Relaxed structures from a DFT study of C on N's site next to interstitial H in BN (F-43m)

They can include metastable forms and reference structures, such as a clean host or a free molecule. Learned potentials proposed many of the starting structures, and made any amorphous part.

A periodic cell (B128CHN127, charge -2), relaxed in DD-r2SCAN (22.4% exact exchange):
257
Lattice="-7.1836 7.1836 7.1836 7.1836 -7.1836 7.1836 7.1836 7.1836 -7.1836" pbc="T T T"
N 4.499 4.484 -4.478
N 8.083 4.493 -4.491
N 6.287 6.282 -4.488
B 3.595 3.586 -3.587
B 7.192 3.589 -3.59
B 5.39 5.383 -3.588
B 7.181 7.182 -3.592
B 5.382 8.974 -3.596
N 4.49 2.692 -2.688
N 8.085 2.705 -2.699
N 2.694 4.487 -2.69
N 6.287 4.49 -2.69
N 4.489 6.282 -2.691
N 8.08 6.286 -2.693
N 6.28 8.075 -2.698
N 4.477 9.867 -2.699
B 3.591 1.796 -1.79
B 7.189 1.817 -1.793
B 1.794 3.59 -1.794
B 5.385 3.594 -1.79
B 8.981 3.59 -1.798
B 3.589 5.387 -1.794
B 7.183 5.388 -1.794
B 5.385 7.182 -1.797
B 3.587 8.974 -1.798
B 1.794 10.774 -1.795
N 0.897 0.896 -0.897
N 4.479 0.906 -0.895
N 11.68 0.903 -0.902
N 8.056 1 -0.873
N 2.69 2.695 -0.895
N 6.274 2.708 -0.894
N 9.882 2.705 -0.902
N 0.897 4.489 -0.898
N 4.485 4.493 -0.895
N 8.079 4.493 -0.896
N 2.69 6.284 -0.898
N 6.284 6.286 -0.898
N 0.897 8.08 -0.897
N 4.482 8.074 -0.9
N 2.69 9.875 -0.899
N 0.897 11.672 -0.897
B 3.591 0.002 0.003
B 1.793 1.795 0.001
B 5.387 1.795 0.008
B 8.976 1.817 -0.006
B 12.565 1.793 -0.009
B 3.588 3.594 0.005
B 7.179 3.596 0.004
B 10.773 3.589 -0.009
B 1.793 5.387 0.003
B 5.385 5.392 0.002
B 8.977 5.388 0
B 0.001 7.181 0.003
B 3.589 7.184 0.001
B 1.797 8.979 0.001
B 5.386 8.978 -0.007
B 0.001 10.773 0.003
N 4.479 -0.894 0.905
N 11.683 -0.902 0.908
N 2.689 0.899 0.899
N 6.27 0.905 0.913
N 9.874 0.9 0.897
N 13.467 0.894 0.895
N 0.894 2.69 0.895
N 4.484 2.699 0.902
N 8.077 2.708 0.909
N 11.669 2.691 0.893
N 2.691 4.491 0.899
N 6.283 4.495 0.9
N 9.873 4.49 0.896
N 0.896 6.284 0.897
N 4.489 6.288 0.896
N -0.895 8.078 0.899
N 2.694 8.083 0.895
N 0.899 9.879 0.896
N -0.895 11.669 0.901
N 0.897 13.467 0.896
N 8.088 -0.895 0.962
B 3.592 -1.792 1.797
B 7.184 -1.794 1.801
B 1.792 -0.001 1.796
B 5.386 0.006 1.797
B 8.973 -0.003 1.805
B 12.569 -0.007 1.795
B -0.006 1.791 1.792
B 3.587 1.8 1.801
B 7.175 1.795 1.796
B 10.767 1.79 1.788
B 1.79 3.591 1.799
B 5.383 3.597 1.8
B 8.973 3.594 1.798
B -0.003 5.383 1.798
B 3.589 5.397 1.801
B 7.181 5.392 1.798
B -1.796 7.177 1.797
B 1.798 7.186 1.802
B 5.39 7.192 1.793
B 0.009 8.976 1.801
B 3.598 8.986 1.794
B -1.792 10.769 1.802
B 1.802 10.778 1.794
B 0 12.569 1.797
N 4.487 -2.687 2.696
N 8.083 -2.701 2.702
N 2.69 -0.896 2.696
N 6.278 -0.894 2.704
N 9.883 -0.901 2.704
N 0.894 0.89 2.688
N 4.482 0.901 2.701
N 8.078 0.906 2.704
N 11.669 0.893 2.692
N -0.906 2.684 2.684
N 2.691 2.694 2.693
N 6.281 2.699 2.699
N 9.871 2.692 2.693
N 0.893 4.48 2.685
N 4.491 4.494 2.692
N 8.078 4.493 2.698
N -0.908 6.282 2.684
N 2.697 6.292 2.687
N 6.287 6.288 2.694
N -2.692 8.077 2.697
N 0.902 8.087 2.687
N 4.505 8.088 2.678
N -0.894 9.875 2.697
N 2.698 9.895 2.678
B 3.596 -3.589 3.587
B 1.796 -1.795 3.593
B 5.386 -1.791 3.591
B 8.98 -1.8 3.59
B 3.588 0.003 3.595
B 7.18 0.002 3.592
B 10.773 -0.005 3.591
B 1.787 1.795 3.591
B 5.382 1.8 3.596
B 8.973 1.796 3.592
B -0.007 3.583 3.592
B 3.587 3.602 3.596
B 7.178 3.594 3.595
B 10.77 3.586 3.588
B -1.803 5.376 3.586
B 1.793 5.394 3.59
B 5.382 5.397 3.594
B 8.977 5.387 3.594
B -3.592 7.178 3.593
B 0.009 7.179 3.584
B 3.579 7.214 3.604
B -1.789 8.973 3.599
B 1.826 8.968 3.604
N 0.864 6.265 4.42
N 2.745 8.135 4.438
N 4.505 -4.472 4.485
N 8.082 -4.492 4.493
N 2.694 -2.689 4.489
N 6.289 -2.689 4.49
N 4.487 -0.896 4.493
N 8.081 -0.898 4.491
N 2.692 0.895 4.491
N 6.284 0.899 4.494
N 9.873 0.895 4.49
N 0.894 2.672 4.47
N 4.49 2.694 4.492
N 8.078 2.695 4.493
N -0.935 4.465 4.463
N 2.707 4.491 4.476
N 6.284 4.491 4.492
N 9.873 4.487 4.489
N -2.704 6.283 4.483
N 4.496 6.292 4.486
N 8.081 6.284 4.493
N -4.491 8.078 4.494
N -0.897 8.084 4.493
B 5.389 -3.589 5.381
B 3.59 -1.795 5.387
B 7.184 -1.796 5.386
B 1.794 0.004 5.389
B 5.387 -0.001 5.391
B 8.977 -0.002 5.387
B -0.004 1.801 5.385
B 3.592 1.795 5.396
B 7.182 1.795 5.39
B -1.799 3.581 5.383
B 1.79 3.586 5.393
B 5.384 3.591 5.393
B -3.591 5.384 5.387
B -0.015 5.352 5.376
B 3.593 5.394 5.39
B 7.18 5.387 5.39
B -5.388 7.182 5.39
B -1.805 7.181 5.394
B 5.381 7.186 5.385
B 3.579 8.968 5.357
B 1.56 6.967 5.623
N 6.287 -4.489 6.284
N 4.491 -2.691 6.284
N 2.692 -0.898 6.287
N 6.287 -0.9 6.286
N 0.898 0.897 6.285
N 4.495 0.891 6.289
N -0.92 2.671 6.283
N 2.713 2.672 6.289
N 6.288 2.69 6.289
N -2.703 4.483 6.283
C 0.895 4.45 6.288
N 4.497 4.48 6.29
N -4.492 6.285 6.286
N -0.963 6.288 6.279
H 0.888 6.319 6.296
N 2.763 6.265 6.319
N 6.286 6.284 6.287
B 7.18 -3.594 7.182
B 5.386 -1.799 7.183
B 0.001 0.005 7.182
B 3.592 -0.002 7.186
B 1.798 1.801 7.187
B 5.391 1.791 7.189
B -3.59 3.592 7.181
B 0.004 3.584 7.18
B 3.591 3.583 7.19
B -5.387 5.388 7.183
B -1.801 5.389 7.183
B 1.807 5.352 7.198
B 5.385 5.383 7.186
B 0.032 7.16 7.151
B 3.599 7.179 7.174
B 7.18 7.181 7.182
N 6.282 -2.698 8.078
N 0.897 -0.898 8.082
N 4.487 -0.901 8.08
N -0.895 0.896 8.078
N 2.697 0.891 8.087
N -2.695 2.696 8.077
N 0.9 2.671 8.103
N 4.499 2.684 8.089
N -4.491 4.494 8.077
N -0.914 4.491 8.097
N 2.72 4.465 8.118
B 5.381 -3.599 8.975
B 3.587 -1.801 8.976
B 1.796 -0.001 8.982
B 0.006 1.795 8.981
B 3.595 1.79 8.985
B -1.794 3.601 8.977
B 1.8 3.581 8.983
B 3.597 5.376 8.986
N 4.477 -2.7 9.868
N 2.691 -0.901 9.878
N 0.899 0.891 9.885
N -0.894 2.696 9.878
N 2.698 2.683 9.889
B -0.001 0 10.778
B -1.795 1.803 10.769
B 1.798 1.791 10.78
B 0.002 3.592 10.773
N -0.896 0.9 11.673
B -0.002 1.795 12.57

A periodic cell (B128CHN127), relaxed in r2SCAN:
257
Lattice="-7.2192 7.2192 7.2192 7.2192 -7.2192 7.2192 7.2192 7.2192 -7.2192" pbc="T T T"
B 7.219 5.424 -5.405
N 8.123 4.525 -4.505
N 6.314 6.322 -4.509
N 4.511 8.123 -4.512
B 3.606 3.609 -3.607
B 5.413 5.414 -3.608
B 3.61 7.217 -3.611
N 4.506 2.707 -2.703
N 2.705 4.51 -2.707
N 6.315 4.512 -2.707
N 4.512 6.316 -2.707
N 2.71 8.118 -2.71
N 2.705 11.731 -2.704
B 3.607 1.806 -1.803
B 10.827 1.806 -1.805
B 1.803 3.609 -1.804
B 5.414 3.609 -1.805
B 9.022 3.609 -1.807
B 3.611 5.41 -1.805
B 7.219 5.414 -1.805
B 5.417 7.217 -1.805
B 3.622 9.02 -1.813
B 1.805 10.831 -1.807
N 0.901 0.904 -0.902
N 4.511 0.904 -0.902
N 8.12 0.903 -0.903
N 11.728 0.905 -0.902
N 2.705 2.707 -0.901
N 6.316 2.707 -0.903
N 9.924 2.707 -0.903
N 0.901 4.511 -0.902
N 4.513 4.51 -0.902
N 8.12 4.511 -0.903
N 2.711 6.31 -0.903
N 6.318 6.315 -0.902
N 0.914 8.096 -0.914
N 4.518 8.116 -0.903
N 2.729 9.915 -0.909
H 0.826 9.852 -0.115
B -0.002 0.003 0.001
B 3.611 0.003 0
B 7.219 0.001 0
B 10.822 0.005 0
B 1.804 1.806 0.001
B 5.414 1.806 0
B 9.022 1.806 -0.001
B -0.002 3.609 0.001
B 3.609 3.609 0.001
B 7.219 3.608 -0.001
B 10.826 3.609 0
B 1.804 5.411 0.001
B 5.418 5.409 0
B 9.022 5.413 0
B 3.626 7.201 0.001
B 1.891 8.945 -0.006
N 0.901 -0.898 0.904
N 4.517 -0.896 0.903
N 8.12 -0.902 0.903
N 11.721 -0.894 0.903
N -0.905 0.904 0.903
N 2.707 0.904 0.903
N 6.318 0.904 0.903
N 9.922 0.905 0.903
N 0.901 2.707 0.903
N 4.512 2.707 0.903
N 8.12 2.707 0.903
N 11.729 2.707 0.903
N 2.707 4.51 0.903
N 6.318 4.509 0.903
N 9.923 4.51 0.903
N 0.901 6.313 0.904
N 4.52 6.308 0.903
N 8.12 6.316 0.903
N 2.735 8.092 0.913
C 0.899 9.924 0.948
B 3.616 -1.797 1.803
B 7.219 -1.805 1.805
B 10.824 -1.803 1.806
B 1.805 0.002 1.807
B 5.416 0.003 1.805
B 9.022 0 1.805
B 12.631 0.004 1.806
B -0.001 1.806 1.805
B 3.609 1.805 1.805
B 7.219 1.805 1.805
B 10.827 1.805 1.805
B 1.803 3.609 1.805
B 5.414 3.609 1.805
B 9.022 3.609 1.805
B -0.003 5.412 1.807
B 3.61 5.411 1.806
B 7.219 5.414 1.805
B 1.802 7.21 1.815
B 5.417 7.218 1.806
B -0.026 9 1.809
B 3.618 9.025 1.815
B -1.816 10.827 1.815
B 1.83 10.855 1.799
N 4.514 -2.705 2.708
N 11.725 -2.706 2.711
N 2.708 -0.899 2.708
N 6.317 -0.901 2.708
N 9.924 -0.903 2.707
N 0.901 0.904 2.708
N 4.512 0.904 2.708
N 8.12 0.903 2.709
N -0.903 2.707 2.707
N 2.705 2.707 2.706
N 6.316 2.707 2.709
N 9.925 2.707 2.709
N 0.901 4.511 2.708
N 4.51 4.511 2.707
N 8.12 4.511 2.709
N -0.906 6.313 2.708
N 2.707 6.312 2.711
N 6.317 6.317 2.707
N 0.898 8.106 2.718
N 4.516 8.12 2.711
N -0.919 9.923 2.718
N 2.719 9.929 2.714
B 3.612 -3.611 3.612
B 7.218 -3.61 3.61
B 1.803 -1.801 3.612
B 5.414 -1.805 3.61
B 9.022 -1.808 3.608
B -0.001 0.002 3.612
B 3.608 0.001 3.61
B 7.219 -0.002 3.608
B -1.803 1.805 3.608
B 1.803 1.805 3.61
B 5.411 1.806 3.608
B 9.025 1.803 3.609
B -3.61 3.608 3.61
B -0.001 3.609 3.61
B 3.605 3.609 3.608
B 7.216 3.612 3.609
B -1.806 5.413 3.61
B 1.803 5.412 3.612
B 5.411 5.416 3.608
B 0 7.215 3.614
B 3.608 7.219 3.612
B -1.811 9.025 3.614
B 1.803 9.024 3.606
B -0.001 10.828 3.606
N 4.514 -4.512 4.515
N 8.12 -4.512 4.513
N 2.707 -2.706 4.513
N 6.316 -2.708 4.512
N 0.902 -0.899 4.515
N 4.511 -0.902 4.513
N 8.121 -0.909 4.507
N -0.902 0.903 4.513
N 2.705 0.903 4.512
N 6.315 0.902 4.513
N -2.703 2.706 4.508
N 0.901 2.707 4.513
N 4.504 2.708 4.507
N 8.12 2.707 4.515
N -0.903 4.511 4.513
N 2.704 4.511 4.513
N 6.312 4.516 4.509
N -2.709 6.316 4.513
N 0.901 6.312 4.516
N 4.51 6.318 4.512
N -0.905 8.12 4.514
N 2.706 8.121 4.512
N 0.901 9.926 4.51
B 7.218 -5.414 5.415
B 5.413 -3.611 5.416
B 3.607 -1.806 5.415
B 7.217 -1.808 5.414
B 1.803 0 5.416
B 5.411 -0.002 5.416
B 9.027 -0.015 5.404
B 0 1.805 5.415
B 3.605 1.804 5.414
B 7.214 1.8 5.405
B -1.803 3.61 5.414
B 1.803 3.609 5.416
B 5.398 3.614 5.404
B -3.609 5.416 5.416
B 0 5.413 5.416
B 3.604 5.417 5.414
B 7.214 5.428 5.406
B -5.415 7.223 5.414
B -1.805 7.22 5.415
B 1.802 7.22 5.414
B 5.411 7.223 5.414
B -0.001 9.024 5.412
N 6.316 -4.512 6.318
N 4.51 -2.709 6.317
N 2.705 -0.903 6.317
N 6.314 -0.907 6.316
N 0.901 0.903 6.318
N 4.507 0.901 6.316
N -0.902 2.707 6.318
N 2.705 2.707 6.318
N 6.29 2.72 6.306
N -2.704 4.513 6.316
N 0.901 4.511 6.318
N 4.504 4.517 6.316
N 8.109 4.535 6.31
N -4.512 6.321 6.316
N -0.902 6.317 6.318
N 2.703 6.319 6.317
N 6.31 6.324 6.316
B 5.412 -5.413 7.22
B 5.41 -1.808 7.22
B 0 -0.001 7.22
B 3.605 -0.003 7.22
B 7.215 -0.009 7.221
B -1.803 1.804 7.22
B 1.803 1.804 7.22
B 5.404 1.802 7.221
B -3.601 3.613 7.221
B 0 3.61 7.22
B 3.605 3.61 7.22
B 7.139 3.697 7.213
B -5.412 5.424 7.221
B -1.803 5.417 7.22
B 1.802 5.415 7.22
B 5.395 5.432 7.22
N 6.314 -2.709 8.122
N 4.505 -0.908 8.122
N -0.902 0.902 8.122
N 2.705 0.901 8.122
N 6.299 0.886 8.118
N -2.704 2.707 8.123
N 0.901 2.707 8.122
N 4.507 2.707 8.123
N -4.495 4.53 8.117
N -0.902 4.513 8.122
N 2.704 4.513 8.122
N 6.286 4.541 8.132
B 5.412 -3.61 9.025
B 3.605 -1.808 9.024
B 1.803 -0.001 9.025
B 5.406 -0.007 9.022
B -0.001 1.805 9.024
B 3.606 1.803 9.026
B -1.804 3.611 9.026
B 1.803 3.609 9.024
N 4.509 -2.709 9.928
N 2.704 -0.904 9.928
N 0.901 0.903 9.926
N 4.507 0.9 9.928
N -0.902 2.707 9.927
N 2.705 2.707 9.927
N 0.901 4.511 9.926
B 1.802 -1.804 10.829
B -0.001 0.003 10.827
B 3.607 0 10.829
B -1.804 1.805 10.831
B 1.803 1.805 10.829
N 0.9 -0.897 11.728
N -0.903 0.904 11.732
N 2.705 0.903 11.732

A periodic cell (B128CHN127, charge -2), relaxed in r2SCAN:
257
Lattice="-7.2192 7.2192 7.2192 7.2192 -7.2192 7.2192 7.2192 7.2192 -7.2192" pbc="T T T"
N 4.521 4.506 -4.5
N 8.123 4.515 -4.514
N 6.318 6.313 -4.51
B 7.227 3.607 -3.608
B 5.417 5.409 -3.605
B 7.216 7.217 -3.61
B 5.408 9.018 -3.614
N 4.512 2.706 -2.701
N 8.125 2.719 -2.713
N 2.707 4.509 -2.703
N 6.318 4.513 -2.703
N 4.511 6.313 -2.705
N 8.12 6.317 -2.706
N 6.311 8.114 -2.711
N 4.499 9.915 -2.713
B 3.609 1.804 -1.799
B 7.225 1.827 -1.801
B 1.803 3.608 -1.803
B 5.412 3.611 -1.798
B 9.026 3.608 -1.807
B 3.607 5.413 -1.803
B 7.219 5.414 -1.803
B 5.411 7.218 -1.806
B 3.605 9.019 -1.808
N 0.901 0.9 -0.902
N 4.501 0.91 -0.899
N 11.737 0.907 -0.907
N 8.098 1.008 -0.879
N 2.703 2.708 -0.9
N 6.305 2.722 -0.898
N 9.931 2.719 -0.907
N 0.901 4.511 -0.902
N 4.507 4.516 -0.9
N 8.119 4.516 -0.901
N 2.703 6.315 -0.902
N 6.315 6.317 -0.902
N 0.901 8.12 -0.902
N 4.504 8.114 -0.904
N 2.703 9.924 -0.904
N 0.901 11.73 -0.902
B 3.609 0.002 0.004
B 1.801 1.804 0.002
B 5.414 1.803 0.009
B 9.019 1.827 -0.006
B 12.627 1.801 -0.009
B 3.606 3.612 0.005
B 7.215 3.614 0.004
B 10.826 3.607 -0.009
B 1.802 5.414 0.003
B 5.411 5.419 0.003
B 9.021 5.414 0
B 0.001 7.216 0.003
B 3.607 7.22 0
B 1.806 9.023 0.001
B 5.413 9.023 -0.008
B 0.001 10.826 0.003
N 4.501 -0.898 0.909
N 11.741 -0.907 0.912
N 2.702 0.904 0.904
N 6.301 0.91 0.918
N 9.923 0.904 0.901
N 13.534 0.898 0.899
N 0.899 2.704 0.9
N 4.505 2.713 0.907
N 8.117 2.722 0.914
N 11.727 2.704 0.897
N 2.704 4.513 0.903
N 6.313 4.518 0.905
N 9.922 4.513 0.9
N 0.901 6.315 0.901
N 4.512 6.319 0.9
N -0.9 8.117 0.904
N 2.707 8.123 0.9
N 0.904 9.927 0.901
N -0.899 11.727 0.906
N 0.901 13.534 0.901
N 8.129 -0.901 0.968
B 3.61 -1.8 1.805
B 7.22 -1.803 1.81
B 1.801 -0.001 1.805
B 5.413 0.007 1.806
B 9.017 -0.004 1.814
B 12.631 -0.007 1.804
B -0.006 1.799 1.801
B 3.605 1.809 1.81
B 7.21 1.803 1.804
B 10.82 1.798 1.797
B 1.799 3.609 1.808
B 5.41 3.615 1.809
B 9.017 3.611 1.807
B -0.003 5.409 1.807
B 3.607 5.423 1.81
B 7.216 5.419 1.807
B -1.805 7.212 1.807
B 1.807 7.221 1.811
B 5.416 7.228 1.802
B 0.009 9.021 1.81
B 3.616 9.031 1.803
B -1.8 10.821 1.811
B 1.811 10.831 1.803
B 0 12.631 1.806
N 4.509 -2.7 2.71
N 8.124 -2.715 2.716
N 2.703 -0.901 2.709
N 6.309 -0.898 2.718
N 9.932 -0.906 2.717
N 0.899 0.895 2.701
N 4.504 0.906 2.714
N 8.117 0.91 2.717
N 11.727 0.897 2.705
N -0.911 2.697 2.697
N 2.704 2.707 2.706
N 6.312 2.713 2.713
N 9.92 2.706 2.706
N 0.897 4.502 2.699
N 4.513 4.517 2.705
N 8.118 4.516 2.711
N -0.913 6.312 2.697
N 2.71 6.323 2.7
N 6.318 6.319 2.707
N -2.706 8.116 2.711
N 0.906 8.126 2.7
N 4.527 8.128 2.691
N -0.898 9.924 2.711
N 2.711 9.943 2.692
B 3.614 -3.606 3.605
B 1.805 -1.804 3.611
B 5.413 -1.8 3.609
B 9.024 -1.809 3.608
B 3.605 0.004 3.613
B 7.215 0.002 3.61
B 10.826 -0.006 3.609
B 1.796 1.804 3.609
B 5.408 1.809 3.614
B 9.017 1.804 3.609
B -0.008 3.6 3.61
B 3.604 3.621 3.614
B 7.213 3.612 3.613
B 10.823 3.603 3.606
B -1.812 5.402 3.604
B 1.801 5.421 3.608
B 5.408 5.423 3.612
B 9.021 5.413 3.612
B -3.609 7.213 3.611
B 0.009 7.214 3.602
B 3.596 7.249 3.622
B -1.798 9.017 3.618
B 1.834 9.012 3.622
B -3.606 10.822 3.615
N 0.869 6.296 4.442
N 4.527 -4.495 4.507
N 8.122 -4.515 4.515
N 2.707 -2.702 4.511
N 6.32 -2.703 4.513
N 4.51 -0.901 4.515
N 8.121 -0.903 4.514
N 2.705 0.9 4.514
N 6.314 0.904 4.516
N 9.921 0.899 4.512
N 0.898 2.685 4.492
N 4.512 2.707 4.515
N 8.118 2.708 4.515
N -0.939 4.487 4.485
N 2.72 4.514 4.499
N 6.315 4.513 4.515
N 9.922 4.509 4.511
N -2.718 6.313 4.505
N 4.518 6.323 4.509
N 8.12 6.315 4.516
N -4.513 8.118 4.517
N -0.901 8.124 4.515
N 2.757 8.173 4.462
B 5.416 -3.607 5.407
B 3.608 -1.804 5.414
B 7.219 -1.805 5.413
B 1.802 0.004 5.416
B 5.414 -0.001 5.417
B 9.021 -0.002 5.414
B -0.004 1.81 5.412
B 3.61 1.804 5.423
B 7.217 1.804 5.417
B -1.809 3.598 5.409
B 1.797 3.606 5.422
B 5.41 3.609 5.42
B 9.022 3.608 5.415
B -3.609 5.41 5.414
B -0.014 5.377 5.404
B 3.611 5.421 5.418
B 7.215 5.414 5.417
B -5.415 7.217 5.417
B -1.814 7.216 5.421
B 5.407 7.221 5.411
B 3.597 9.012 5.384
B 1.577 7.011 5.642
N 6.318 -4.511 6.315
N 4.513 -2.704 6.315
N 2.705 -0.902 6.318
N 6.318 -0.904 6.318
N 0.902 0.902 6.317
N 4.518 0.895 6.32
N -0.924 2.685 6.313
N 2.727 2.685 6.321
N 6.319 2.704 6.32
N -2.717 4.505 6.314
C 0.899 4.473 6.319
N 4.52 4.502 6.321
N -4.514 6.316 6.317
N -0.968 6.318 6.309
N 2.777 6.296 6.35
N 6.317 6.314 6.318
H 0.894 6.357 6.325
B 7.216 -3.613 7.218
B 5.413 -1.808 7.218
B 0 0.005 7.218
B 3.609 -0.002 7.222
B 1.807 1.81 7.223
B 5.417 1.799 7.225
B -3.608 3.61 7.216
B 0.005 3.603 7.213
B 3.609 3.6 7.226
B -5.414 5.414 7.219
B -1.81 5.417 7.218
B 1.815 5.377 7.233
B 5.411 5.409 7.222
B 0.038 7.191 7.18
B 3.616 7.214 7.21
B 7.215 7.216 7.218
N 6.313 -2.712 8.118
N 0.901 -0.902 8.122
N 4.509 -0.906 8.12
N -0.9 0.9 8.118
N 2.71 0.895 8.127
N -2.708 2.71 8.117
N 0.905 2.685 8.143
N 4.521 2.697 8.129
N -4.513 4.516 8.118
N -0.918 4.514 8.137
N 2.733 4.487 8.158
B 5.408 -3.617 9.019
B 3.605 -1.81 9.021
B 1.805 -0.001 9.026
B 0.007 1.804 9.025
B 3.613 1.798 9.03
B -1.802 3.62 9.021
B 1.81 3.598 9.027
B 3.615 5.402 9.031
N 4.499 -2.714 9.916
N 2.704 -0.906 9.927
N 0.903 0.895 9.934
N -0.898 2.71 9.926
N 2.712 2.696 9.939
B -0.001 0 10.831
B -1.803 1.812 10.822
B 1.807 1.799 10.833
B 0.003 3.61 10.826
N -0.9 0.904 11.73
B -0.002 1.804 12.632
